Relaxed crystal structures

Bi2O3 (Ia-3), relaxed in r2SCAN:
{"group": "Ia-3", "cell": {"a": 11.112}, "sites": [["Bi", "8b", 0.25, 0.25, 0.25], ["Bi", "24d", 0.9765, 0, 0.25], ["O", "48e", 0.3992, 0.156, 0.3768]]}

Bi2O3 (Pa-3), relaxed in r2SCAN:
{"group": "Pa-3", "cell": {"a": 11.336}, "sites": [["Bi", "8c", 0.2565, 0.2565, 0.2565], ["Bi", "24d", 0.983, 0.9915, 0.2595], ["O", "24d", 0.3576, 0.1868, 0.3995], ["O", "24d", 0.9184, 0.6299, 0.8819]]}

Bi2O3 (P-421c), relaxed in PBEsol:
{"group": "P-42_1c", "cell": {"a": 7.791, "c": 5.557}, "sites": [["Bi", "8e", 0.0232, 0.2578, 0.2338], ["O", "8e", 0.2891, 0.3149, 0.0386], ["O", "4d", 0, 0.5, 0.406]]}

Bi2O3 (I-43m), relaxed in r2SCAN:
{"group": "I-43m", "cell": {"a": 11.16}, "sites": [["Bi", "8c", 0.1218, 0.1218, 0.1218], ["Bi", "24g", 0.1213, 0.1213, 0.6109], ["O", "12d", 0.25, 0.5, 0], ["O", "12e", 0.1972, 0, 0], ["O", "24g", 0.2213, 0.2213, 0.4194]]}

Bi13O20 (P23), relaxed in r2SCAN:
{"group": "P23", "cell": {"a": 10.322}, "sites": [["Bi", "1a", 0, 0, 0], ["Bi", "1b", 0.5, 0.5, 0.5], ["Bi", "12j", 0.0176, 0.1784, 0.6768], ["Bi", "12j", 0.5115, 0.6757, 0.1817], ["O", "4e", 0.1119, 0.1119, 0.1119], ["O", "4e", 0.626, 0.626, 0.626], ["O", "4e", 0.3178, 0.3178, 0.3178], ["O", "4e", 0.815, 0.815, 0.815], ["O", "12j", 0.0094, 0.366, 0.2585], ["O", "12j", 0.5099, 0.8668, 0.7583]]}

BiO2 (F-43m), relaxed in r2SCAN:
{"group": "F-43m", "cell": {"a": 11.132}, "sites": [["Bi", "16e", 0.1077, 0.1077, 0.1077], ["Bi", "16e", 0.6267, 0.6267, 0.6267], ["O", "16e", 0.9161, 0.9161, 0.9161], ["O", "24f", 0.3035, 0, 0], ["O", "24g", 0.9534, 0.25, 0.25]]}
